Relaxed structures from a DFT study of a regular Al-O bond near the interface of amorphous Al2O3 on amorphous InGaZn4O7

They can include metastable forms and reference structures, such as a clean host or a free molecule. Learned potentials proposed many of the starting structures, and made any amorphous part.

A reaction's end (Al52FGa11HIn11O155Zn44), relaxed in r2SCAN:
275
Lattice="11 0 0 0 11 0 0 0 25.5228" pbc="T T T"
Al 3.598 1.383 0.052
Zn 3.58 4.364 0.077
O 8.578 7.698 0.145
Zn 0.555 1.306 0.181
O 5.517 3.852 0.151
Zn 2.243 6.823 0.207
Al 10.678 4.576 0.327
Zn 4.943 8.377 0.335
Ga 6.84 0.532 0.513
Zn 10.518 7.896 0.506
O 7.345 9.835 0.514
In 7.583 5.824 0.675
O 3.037 8.626 0.712
H 4.886 10.639 0.682
Zn 8.674 2.381 1.435
O 2.977 5.579 1.442
O 5.999 7.166 1.434
F 4.921 10.069 1.597
O 3.935 1.887 1.709
O 10.452 1.567 1.821
O 6.932 1.401 2.121
O 7.767 4.026 2.058
O 10.838 4.477 2.116
O 0.773 7.586 2.134
In 7.713 8.494 2.094
In 5.723 3.206 2.279
Zn 4.421 6.522 2.418
Zn 1.33 5.725 2.574
O 8.648 6.638 2.593
Zn 2.31 8.852 2.567
Zn 10.708 10.901 2.781
O 9.525 9.382 2.952
O 1.685 10.663 3.019
Ga 3.06 0.952 3.073
Zn 0.34 2.795 3.166
O 4.856 4.88 3.325
Zn 10.43 7.698 3.575
O 3.764 7.938 3.615
In 8.938 4.849 3.653
O 6.942 9.614 3.651
O 2.157 2.429 3.82
Zn 6.304 0.654 3.86
O 4.386 0.073 3.955
O 5.575 2.552 4.362
O 1.944 5.474 4.441
Zn 5.238 9.006 4.422
Ga 8.639 10.03 4.592
O 10.201 3.386 4.695
In 3.417 3.853 4.671
O 10.297 0.181 4.779
Zn 5.737 5.751 4.834
O 0.91 8.393 4.884
O 9.95 6.311 5.054
Zn 2.591 7.322 5.082
Zn 1.053 10.338 5.12
O 7.564 5.032 5.288
O 7.685 0.452 5.366
O 6.338 7.391 5.557
Zn 4.265 0.504 5.818
In 0.38 4.83 5.754
O 8.918 8.651 5.785
Zn 9.438 1.569 5.919
Ga 8.112 6.883 5.916
O 4.646 4.657 6.098
O 2.396 0.195 6.225
In 6.473 3.249 6.178
O 5.104 9.756 6.217
In 10.738 7.957 6.628
O 1.836 3.572 6.653
O 3.257 7.729 6.841
Zn 6.673 10.798 6.916
Zn 1.519 1.647 7.033
O 5.418 1.475 7.06
O 8.223 2.487 7.144
Zn 5.331 8.144 7.23
O 0.586 6.157 7.434
Zn 2.76 9.576 7.468
O 10.709 1.476 7.602
O 0.761 9.417 7.608
O 8.75 6.911 7.733
Zn 4.694 5.122 7.98
O 6.267 4.05 8.21
Zn 2.344 6.796 8.237
Zn 9.719 2.877 8.542
Ga 1.99 3.836 8.514
O 5.606 6.769 8.531
O 6.79 9.654 8.458
Zn 4.253 1.185 8.594
Zn 0.048 10.851 8.659
Zn 7.006 2.349 8.778
Zn 7.314 5.637 8.847
O 2.579 2.12 8.889
Zn 10.261 5.728 8.943
O 3.856 10.3 8.923
O 3.129 5.122 9.126
In 8.366 8.518 9.161
O 8.807 4.485 9.339
O 0.412 4.004 9.412
O 9.524 10.151 9.725
O 5.707 1.402 9.937
O 2.408 7.712 9.879
O 8.574 2.052 10.071
Zn 5.717 10.238 10.085
O 10.447 7.149 10.248
O 1.18 10.983 10.27
O 7.537 7.084 10.423
Zn 5.527 7.291 10.388
In 2.858 9.616 10.695
Ga 8.565 0.389 10.839
In 2.16 1.71 10.98
Ga 1.09 7.269 11.05
Ga 8.436 3.691 11.097
Zn 3.475 5.122 11.207
O 6.615 3.917 11.338
O 4.782 8.853 11.25
Ga 5.426 2.486 11.383
Zn 0.421 4.408 11.367
Zn 10.798 10 11.416
O 7.177 10.39 11.379
O 3.722 3.2 11.524
Zn 8.991 6.951 11.729
O 3.503 0.326 11.811
O 9.619 4.947 11.834
O 4.947 6.146 11.935
O 1.71 5.775 12.045
O 1.2 8.816 12.04
O 9.786 0.433 12.203
O 0.738 2.676 12.16
O 9.406 8.645 12.649
Zn 6.48 5.316 12.757
O 8.463 2.656 12.875
Zn 4.746 7.847 12.974
Zn 7.751 9.578 13.025
O 5.648 1.637 13.123
Ga 10.194 2.001 13.13
Al 4.138 0.54 13.412
O 8.01 6.235 13.603
Zn 0.018 8.579 13.685
Zn 9.675 5.289 13.786
O 3.02 7.534 13.868
Zn 4.319 3.271 14.023
Al 2.015 6.073 14.006
Ga 7.122 2.433 14.103
Zn 1.589 2.693 14.132
O 6.341 8.314 14.106
O 2.736 4.433 14.219
O 0.233 6.668 14.229
O 3.208 1.667 14.291
O 6.194 4.082 14.319
O 4.236 9.988 14.323
O 0.218 1.263 14.415
O 10.531 3.735 14.383
O 7.213 10.627 14.607
O 1.244 9.624 14.818
Al 2.866 8.925 14.926
Al 7.579 7.311 14.963
Al 5.788 9.753 15.248
Al 0.381 0 15.537
O 7.801 1.888 15.755
O 9.044 7.835 15.833
O 9.726 10.43 15.943
Al 8.136 0.181 15.966
Al 5.905 4.77 16.041
O 4.364 5.697 15.998
O 1.845 6.01 15.989
O 4.6 3.246 16.136
Al 10.762 3.769 16.101
Al 2.979 4.43 16.13
Al 0.207 6.704 16.055
O 1.5 3.256 16.247
O 6.853 6.36 16.237
O 5.326 0.155 16.549
O 10.108 5.418 16.581
O 3.195 8.43 16.576
O 6.348 8.888 16.699
Al 9.744 8.971 16.95
O 0.933 0.513 17.045
O 7.393 4.14 16.972
Al 4.841 1.782 17.084
O 0.342 8.193 17.058
O 9.859 2.849 17.231
Al 3.512 6.49 17.387
Al 1.624 1.988 17.508
Al 7.964 2.525 17.519
Al 8.529 5.379 17.512
O 7.737 0.007 17.714
Al 6.422 7.455 17.796
Al 1.935 8.666 17.816
O 3.294 1.538 17.933
O 3.087 4.715 17.921
Al 6.08 10.238 17.967
O 6.163 2.317 18.202
O 5.02 6.562 18.432
O 7.775 6.595 18.574
O 2.423 7.199 18.604
O 9.489 9.43 18.651
O 2.221 10.041 18.843
O 1.101 2.917 18.913
O 8.791 1.892 19.088
Al 10.202 3.067 19.085
O 9.163 4.562 19.068
O 6.005 8.819 19.087
Al 8.941 0.131 19.233
Al 3.326 0.352 19.249
O 5.081 0.112 19.327
Al 2.511 4.16 19.465
Al 5.735 3.078 19.717
O 6.448 4.672 20.045
O 1.137 5.276 20.03
Al 10.017 8.478 20.028
O 3.935 3.077 20.117
Al 8.187 5.609 20.135
Al 5.192 5.918 20.07
O 0.742 8.402 20.139
O 10.694 0.251 20.263
Al 2.024 6.941 20.303
O 9.371 6.959 20.441
Al 1.193 10.136 20.426
O 3.572 5.564 20.628
Al 5.049 8.632 20.567
O 7.75 10.814 20.555
Al 6.094 0.323 20.84
O 2.475 0.411 20.81
O 10.536 3.036 20.927
O 3.313 8.334 20.96
O 5.905 2.043 21.152
O 5.845 7.141 21.195
Al 0.565 4.376 21.404
O 9.503 9.173 21.585
Al 10.75 1.437 21.656
O 5.327 9.961 21.683
Al 4.272 2.609 21.861
O 8.334 5.575 22.012
O 2.167 3.769 22.055
O 1.822 6.6 22.101
Al 8.995 7.326 22.145
Al 8.422 10.482 22.212
O 0.972 10.044 22.365
O 9.227 1.141 22.488
Al 3.275 5.333 22.502
Al 2.366 0.305 22.601
Al 2.949 8.071 22.715
O 3.987 1.133 22.826
O 4.705 4.08 22.811
O 1.072 1.601 22.935
O 10.765 4.821 22.941
O 7.608 7.981 22.983
O 6.847 0.313 23.065
Al 5.97 7.226 23.091
O 4.194 6.85 23.174
O 10.393 7.486 23.238
Al 8.932 4.606 23.324
O 7.535 3.398 23.352
Al 10.642 9.283 23.376
Al 5.098 10.528 23.409
Al 7.913 1.687 23.525
O 3.281 9.825 23.504
Al 0.765 6.365 23.604
Al 1.631 3.268 23.767
O 9.02 9.945 23.843
Al 6.035 4.223 23.992
O 2.281 5.112 24.1
O 1.846 7.879 24.119
O 6.522 5.887 24.213
O 5.762 8.863 24.184
Al 7.771 8.895 24.552
O 3.014 2.746 24.744
Al 2.077 9.524 24.992
O 0.394 3.151 25.096
O 9.067 4.721 25.108
O 0.273 9.536 25.108
O 5.073 0.388 25.19
O 8.106 1.593 25.252
O 0.326 6.147 25.395
O 2.202 0.289 25.496

A reaction's end (Al52FGa11HIn11O155Zn44), relaxed in r2SCAN:
275
Lattice="11 0 0 0 11 0 0 0 25.5228" pbc="T T T"
Al 3.635 1.361 0.031
Zn 3.566 4.413 0.043
O 8.562 7.679 0.144
Zn 0.566 1.332 0.232
O 5.522 3.945 0.177
Al 10.666 4.559 0.342
Zn 2.139 6.921 0.394
Zn 10.489 7.901 0.407
Zn 5.226 8.623 0.387
O 7.257 9.765 0.515
Ga 6.551 0.423 0.605
In 7.543 5.788 0.643
O 3.115 8.873 0.76
H 3.548 9.554 1.333
Zn 8.586 2.265 1.4
O 2.981 5.617 1.45
O 6.024 7.172 1.444
O 3.956 1.882 1.699
F 4.995 10.105 1.699
O 10.412 1.554 1.836
O 7.768 3.995 2.054
O 10.843 4.464 2.136
O 0.812 7.544 2.092
In 7.742 8.474 2.11
O 6.865 1.374 2.16
In 5.707 3.211 2.266
Zn 4.438 6.556 2.395
Zn 1.351 5.654 2.615
O 8.701 6.631 2.624
Zn 10.735 10.905 2.833
O 1.688 10.697 2.929
Zn 2.062 8.806 2.974
O 9.543 9.376 2.959
Ga 3.063 0.95 3.053
Zn 0.334 2.761 3.162
O 4.869 4.904 3.314
Zn 10.375 7.627 3.508
In 8.946 4.805 3.638
O 3.739 7.928 3.635
O 6.949 9.576 3.677
O 2.164 2.437 3.801
Zn 6.286 0.644 3.878
O 4.37 0.081 3.986
O 5.506 2.572 4.397
Zn 5.185 9.067 4.396
O 1.968 5.439 4.467
Ga 8.624 10.009 4.599
O 10.2 3.348 4.704
In 3.469 3.819 4.66
O 10.273 0.163 4.813
Zn 5.737 5.776 4.821
O 0.968 8.388 4.8
O 9.996 6.272 5.064
Zn 2.648 7.222 5.14
O 7.571 5.033 5.271
O 7.662 0.437 5.374
Zn 0.913 10.31 5.429
O 6.347 7.392 5.587
Zn 4.271 0.571 5.822
In 0.395 4.774 5.762
O 8.944 8.608 5.757
Zn 9.423 1.578 5.918
Ga 8.111 6.861 5.92
O 4.645 4.694 6.1
In 6.468 3.273 6.187
O 5.038 9.758 6.234
O 2.421 0.232 6.256
In 10.753 7.874 6.572
O 1.861 3.569 6.683
O 3.272 7.711 6.868
Zn 6.644 10.788 6.917
O 5.433 1.483 7.089
Zn 1.535 1.662 7.084
O 8.22 2.502 7.137
Zn 5.392 8.146 7.24
O 0.607 6.133 7.439
O 0.745 9.478 7.405
Zn 2.884 9.587 7.416
O 10.709 1.47 7.602
O 8.769 6.896 7.73
Zn 4.692 5.134 7.983
O 6.258 4.048 8.216
Zn 2.355 6.781 8.254
O 6.783 9.603 8.428
Zn 9.719 2.87 8.543
Ga 1.999 3.848 8.542
O 5.614 6.763 8.549
Zn 4.257 1.196 8.62
Zn 0.063 10.819 8.632
Zn 7 2.346 8.777
O 2.585 2.13 8.915
Zn 7.311 5.627 8.866
O 3.875 10.307 8.942
Zn 10.259 5.722 8.95
O 3.14 5.13 9.154
In 8.378 8.501 9.167
O 8.806 4.476 9.34
O 0.41 4.006 9.418
O 9.537 10.142 9.694
O 2.353 7.752 9.854
O 5.716 1.394 9.951
O 8.569 2.046 10.06
Zn 5.717 10.219 10.071
O 10.433 7.159 10.242
O 1.183 10.966 10.241
O 7.541 7.074 10.43
Zn 5.534 7.282 10.405
In 2.862 9.613 10.704
Ga 8.574 0.38 10.816
In 2.149 1.698 10.991
Ga 8.435 3.683 11.099
Ga 1.074 7.277 11.055
Zn 3.476 5.11 11.239
O 6.613 3.918 11.335
O 4.779 8.844 11.256
O 7.201 10.347 11.335
Ga 5.426 2.485 11.391
Zn 0.419 4.408 11.376
Zn 10.8 9.999 11.411
O 3.72 3.189 11.53
Zn 8.987 6.953 11.745
O 3.486 0.318 11.825
O 9.616 4.946 11.833
O 4.947 6.144 11.949
O 1.706 5.782 12.036
O 1.199 8.822 12.047
O 9.792 0.441 12.178
O 0.735 2.675 12.159
O 9.41 8.658 12.643
Zn 6.483 5.312 12.763
O 8.457 2.648 12.865
Zn 4.746 7.845 12.988
Zn 7.747 9.581 13.017
O 5.647 1.627 13.122
Ga 10.19 2 13.132
Al 4.134 0.537 13.421
O 8.011 6.239 13.6
Zn 0.017 8.595 13.692
Zn 9.673 5.283 13.787
O 3.013 7.535 13.864
Zn 4.314 3.273 14.035
Al 2.003 6.077 14.009
Ga 7.119 2.431 14.101
Zn 1.587 2.687 14.141
O 6.351 8.325 14.1
O 2.728 4.435 14.207
O 0.216 6.674 14.205
O 3.209 1.666 14.3
O 6.19 4.08 14.317
O 4.238 9.983 14.329
O 0.222 1.245 14.4
O 10.522 3.721 14.379
O 7.216 10.642 14.591
O 1.25 9.626 14.834
Al 2.869 8.918 14.934
Al 7.583 7.317 14.963
Al 5.798 9.765 15.25
Al 0.38 0.003 15.548
O 7.811 1.896 15.743
O 9.067 7.82 15.824
O 9.723 10.42 15.933
Al 8.141 0.188 15.956
Al 5.896 4.779 16.041
O 4.351 5.705 15.99
O 1.814 6.008 15.961
Al 0.178 6.715 16.035
O 4.592 3.257 16.135
Al 10.758 3.772 16.098
Al 2.963 4.447 16.125
O 1.496 3.259 16.241
O 6.836 6.374 16.225
O 5.33 0.162 16.544
O 10.099 5.415 16.565
O 3.198 8.408 16.58
O 6.389 8.907 16.692
O 7.394 4.152 16.962
Al 9.742 8.968 16.952
O 0.901 0.54 17.059
Al 4.835 1.789 17.08
O 0.34 8.19 17.057
O 9.854 2.855 17.228
Al 3.522 6.5 17.396
Al 1.619 2.003 17.518
Al 7.961 2.531 17.511
Al 8.534 5.382 17.512
O 7.747 0.032 17.703
Al 6.426 7.468 17.791
Al 1.931 8.65 17.82
O 3.288 1.538 17.922
O 3.067 4.736 17.911
Al 6.09 10.26 17.975
O 6.163 2.334 18.179
O 5.032 6.554 18.424
O 7.788 6.612 18.559
O 2.431 7.197 18.619
O 9.484 9.434 18.648
O 2.227 10.038 18.82
O 1.094 2.951 18.91
O 8.78 1.912 19.088
Al 10.195 3.08 19.085
O 9.17 4.58 19.063
O 5.98 8.825 19.066
Al 8.945 0.149 19.221
Al 3.338 0.346 19.235
O 5.097 0.14 19.325
Al 2.506 4.193 19.466
Al 5.742 3.098 19.694
O 6.458 4.691 20.034
Al 10.006 8.492 20.035
O 3.941 3.118 20.081
O 1.139 5.304 20.066
Al 8.188 5.616 20.133
Al 5.196 5.931 20.071
O 0.734 8.415 20.126
O 10.671 0.264 20.255
Al 2.034 6.968 20.329
O 9.357 6.976 20.449
Al 1.179 10.152 20.399
O 7.758 10.806 20.526
O 3.572 5.587 20.632
Al 5.04 8.645 20.559
O 2.438 0.431 20.764
Al 6.115 0.351 20.878
O 10.525 3.042 20.925
O 3.311 8.336 20.973
O 5.907 2.082 21.127
O 5.861 7.16 21.178
Al 0.57 4.364 21.414
O 9.525 9.184 21.608
Al 10.731 1.447 21.662
O 5.291 9.98 21.654
Al 4.262 2.642 21.822
O 2.187 3.771 22.041
O 8.373 5.537 22.008
O 1.836 6.654 22.143
Al 9.032 7.284 22.168
Al 8.419 10.499 22.19
O 0.963 10.063 22.346
O 9.226 1.15 22.524
Al 3.288 5.34 22.505
Al 2.353 0.332 22.553
O 3.955 1.156 22.729
O 4.712 4.088 22.804
Al 2.982 8.072 22.753
O 6.841 0.319 22.932
O 1.066 1.621 22.916
O 10.784 4.807 22.957
O 7.643 7.938 22.988
Al 5.984 7.224 23.074
O 4.22 6.834 23.157
Al 8.944 4.561 23.327
O 10.443 7.491 23.251
Al 10.615 9.307 23.325
O 7.539 3.366 23.39
Al 5.079 10.58 23.374
O 3.254 9.85 23.474
Al 7.876 1.639 23.578
Al 0.812 6.344 23.644
Al 1.649 3.26 23.769
O 8.993 9.955 23.841
Al 6.036 4.214 23.989
O 2.274 5.098 24.089
O 5.775 8.885 24.102
O 6.543 5.878 24.184
O 1.961 7.857 24.259
Al 7.768 8.887 24.532
O 3.035 2.753 24.753
Al 2.065 9.592 24.946
O 5.075 0.498 24.997
O 0.407 3.152 25.11
O 9.064 4.7 25.114
O 0.269 9.529 25.056
O 7.914 1.462 25.301
O 0.309 6.133 25.407
O 2.183 0.329 25.47

A reaction's end (Al52FGa11HIn11O155Zn44), relaxed in r2SCAN:
275
Lattice="11 0 0 0 11 0 0 0 25.5228" pbc="T T T"
Zn 3.497 4.492 0.087
Zn 0.681 1.38 0.195
O 8.485 7.688 0.213
O 5.517 4.314 0.381
Al 10.611 4.629 0.392
Zn 2.149 7.029 0.444
Zn 5.053 8.591 0.413
Ga 6.844 0.57 0.493
Zn 10.461 7.893 0.503
O 6.968 9.773 0.528
In 7.351 5.735 0.578
O 3.183 8.865 0.762
O 4.124 1.702 1.414
Zn 8.747 2.381 1.457
O 2.929 5.665 1.496
O 6 7.214 1.469
O 10.534 1.605 1.838
O 6.957 1.426 2.094
O 7.803 4.035 2.076
O 0.851 7.637 2.115
In 7.738 8.46 2.119
O 10.809 4.531 2.185
In 5.709 3.218 2.251
Zn 4.431 6.526 2.412
Zn 1.31 5.747 2.649
Zn 2.344 8.943 2.628
O 1.734 10.768 2.696
Ga 3.141 0.972 2.808
O 8.791 6.766 2.808
Zn 10.802 10.93 2.804
O 9.52 9.484 2.895
Zn 0.411 2.804 3.163
O 4.877 4.902 3.345
O 2.297 2.481 3.609
Zn 10.429 7.76 3.555
O 3.768 7.947 3.618
O 6.928 9.611 3.628
In 8.994 4.858 3.651
O 4.41 0.025 3.756
Zn 6.33 0.637 3.798
O 5.525 2.521 4.335
Zn 5.242 8.995 4.416
O 1.955 5.467 4.487
Ga 8.657 10.047 4.561
O 10.253 3.345 4.709
In 3.451 3.856 4.654
O 10.316 0.186 4.793
Zn 5.753 5.772 4.843
O 0.901 8.397 4.843
Zn 2.587 7.324 5.075
O 9.992 6.251 5.18
O 7.683 0.46 5.325
O 7.574 5.022 5.265
Zn 0.912 10.294 5.443
Zn 4.281 0.584 5.609
O 6.37 7.407 5.572
O 8.964 8.633 5.707
In 0.406 4.791 5.803
Zn 9.469 1.612 5.888
Ga 8.152 6.872 5.885
O 4.675 4.649 6.099
O 2.454 0.252 6.171
In 6.481 3.248 6.156
O 5.019 9.788 6.187
In 10.746 7.884 6.626
O 1.889 3.563 6.667
O 3.29 7.726 6.824
Zn 6.628 10.827 6.862
O 5.389 1.484 6.983
Zn 1.574 1.647 7.072
O 8.23 2.471 7.132
Zn 5.408 8.169 7.224
Zn 2.952 9.621 7.344
O 0.78 9.499 7.416
O 0.64 6.142 7.49
O 10.744 1.484 7.593
O 8.78 6.947 7.726
Zn 4.722 5.127 7.974
O 6.296 4.054 8.197
Zn 2.402 6.808 8.236
O 6.763 9.629 8.38
Zn 4.281 1.201 8.548
Zn 9.745 2.87 8.539
Ga 2.023 3.848 8.531
O 5.63 6.773 8.53
Zn 0.079 10.833 8.63
Zn 7.037 2.368 8.776
Zn 7.343 5.641 8.836
O 2.611 2.127 8.902
O 3.886 10.319 8.918
Zn 10.295 5.721 8.971
O 3.168 5.128 9.141
In 8.344 8.533 9.152
O 8.833 4.481 9.332
O 0.443 3.989 9.432
O 9.545 10.145 9.68
O 5.729 1.408 9.912
O 2.4 7.728 9.869
Zn 5.713 10.236 10.049
O 8.596 2.052 10.068
O 1.188 10.971 10.246
O 10.468 7.145 10.267
O 7.554 7.08 10.416
Zn 5.543 7.279 10.392
In 2.87 9.618 10.673
Ga 8.588 0.378 10.808
In 2.163 1.704 10.977
Ga 8.449 3.687 11.099
Ga 1.111 7.266 11.063
Zn 3.493 5.114 11.219
O 4.79 8.848 11.239
O 6.627 3.911 11.335
O 7.214 10.332 11.306
Ga 5.437 2.477 11.374
Zn 0.438 4.403 11.388
Zn 10.81 9.985 11.406
O 3.736 3.193 11.536
Zn 9.003 6.948 11.727
O 3.509 0.322 11.797
O 9.629 4.939 11.84
O 4.96 6.145 11.943
O 1.216 8.818 12.044
O 1.728 5.773 12.059
O 9.794 0.424 12.181
O 0.741 2.661 12.165
O 9.414 8.645 12.643
Zn 6.488 5.304 12.767
O 8.46 2.64 12.881
Zn 4.736 7.85 12.97
Zn 7.748 9.572 13.003
O 5.656 1.612 13.108
Ga 10.19 1.986 13.128
Al 4.135 0.535 13.402
O 8.017 6.23 13.608
Zn 0.023 8.571 13.683
Zn 9.683 5.288 13.796
O 3.026 7.533 13.893
Zn 4.308 3.269 14.02
Al 2.021 6.074 14.031
Ga 7.115 2.414 14.11
Zn 1.576 2.685 14.146
O 6.348 8.312 14.086
O 2.725 4.429 14.239
O 0.238 6.666 14.25
O 3.203 1.667 14.272
O 6.178 4.064 14.32
O 4.23 9.984 14.315
O 0.201 1.251 14.423
O 10.535 3.728 14.386
O 7.221 10.619 14.595
O 1.235 9.619 14.815
Al 2.859 8.931 14.945
Al 7.574 7.308 14.966
Al 5.787 9.751 15.228
Al 0.368 10.986 15.542
O 7.774 1.875 15.771
O 9.025 7.838 15.856
Al 8.123 0.17 15.976
Al 5.888 4.754 16.047
O 4.352 5.687 16.014
O 1.85 6.02 16.014
O 9.716 10.427 15.962
Al 10.75 3.757 16.108
Al 2.976 4.412 16.147
Al 0.208 6.706 16.081
O 4.587 3.23 16.154
O 6.847 6.343 16.23
O 1.49 3.241 16.258
O 5.327 0.156 16.532
O 10.1 5.411 16.581
O 3.171 8.462 16.606
O 6.308 8.864 16.677
O 0.946 0.483 17.046
O 7.369 4.122 16.978
Al 9.733 8.97 16.974
Al 4.828 1.767 17.111
O 0.334 8.201 17.081
O 9.841 2.833 17.23
Al 3.469 6.49 17.391
Al 1.614 1.967 17.519
Al 7.937 2.515 17.539
Al 8.511 5.362 17.507
O 7.719 10.971 17.722
Al 6.405 7.433 17.787
O 3.062 4.712 17.931
Al 1.922 8.704 17.862
Al 6.053 10.211 17.942
O 3.279 1.521 17.955
O 6.143 2.294 18.25
O 4.991 6.561 18.436
O 7.743 6.559 18.577
O 2.386 7.204 18.616
O 9.493 9.428 18.679
O 1.079 2.904 18.917
O 2.204 10.067 18.928
O 8.778 1.867 19.091
Al 10.185 3.052 19.086
O 9.152 4.546 19.053
O 6.026 8.801 19.069
O 5.052 0.079 19.297
Al 8.927 0.111 19.25
Al 3.302 0.385 19.329
Al 2.49 4.158 19.474
Al 5.683 3.02 19.785
Al 5.182 5.858 20.047
O 3.872 3.026 20.111
O 6.427 4.605 20.06
O 1.121 5.263 20.065
Al 8.194 5.59 20.135
Al 10.032 8.493 20.064
O 0.754 8.416 20.214
O 10.699 0.237 20.298
Al 2.022 6.936 20.327
O 9.363 6.97 20.422
Al 5.066 8.553 20.53
Al 1.209 10.15 20.529
O 3.564 5.511 20.618
O 7.738 10.8 20.584
Al 6.066 0.284 20.776
O 10.493 3.023 20.923
O 2.516 0.417 20.95
O 3.351 8.261 20.952
O 5.754 1.947 21.218
O 5.885 7.073 21.15
Al 0.553 4.331 21.419
O 9.505 9.149 21.637
O 5.364 9.906 21.627
Al 10.702 1.434 21.674
Al 4.054 2.6 21.893
O 8.434 5.5 21.979
O 2.193 3.713 22.056
O 1.835 6.606 22.122
Al 9.054 7.26 22.154
Al 8.393 10.419 22.247
O 9.205 1.045 22.506
Al 3.287 5.281 22.513
O 0.931 10.074 22.463
Al 3 7.981 22.727
Al 2.256 0.339 22.815
O 4.656 4.006 22.852
O 0.965 1.684 22.95
O 10.816 4.739 22.998
Al 6.015 7.037 23.033
O 7.645 7.85 22.995
O 3.854 1.209 23.073
O 4.234 6.744 23.13
O 6.826 0.207 23.193
O 10.442 7.454 23.261
O 7.619 3.293 23.407
Al 8.903 4.569 23.369
Al 10.613 9.262 23.433
O 3.334 9.699 23.402
Al 5.119 10.22 23.352
Al 7.983 1.595 23.627
Al 0.83 6.349 23.673
Al 1.494 3.361 23.81
H 5.661 1.621 23.857
O 8.963 9.863 23.913
Al 5.983 3.963 24.089
O 2.234 5.125 24.08
O 6.581 5.67 24.056
O 5.776 8.671 24.117
O 1.951 7.825 24.211
Al 7.684 8.81 24.549
O 5.631 2.125 24.688
O 2.831 2.868 24.893
O 2.21 0.351 25.018
Al 2.128 9.525 24.952
Al 3.774 1.452 25.139
O 9.021 4.79 25.145
O 0.306 9.47 25.137
F 4.857 10.9 25.093
O 0.277 3.197 25.157
O 8.321 1.408 25.325
O 0.31 6.168 25.446
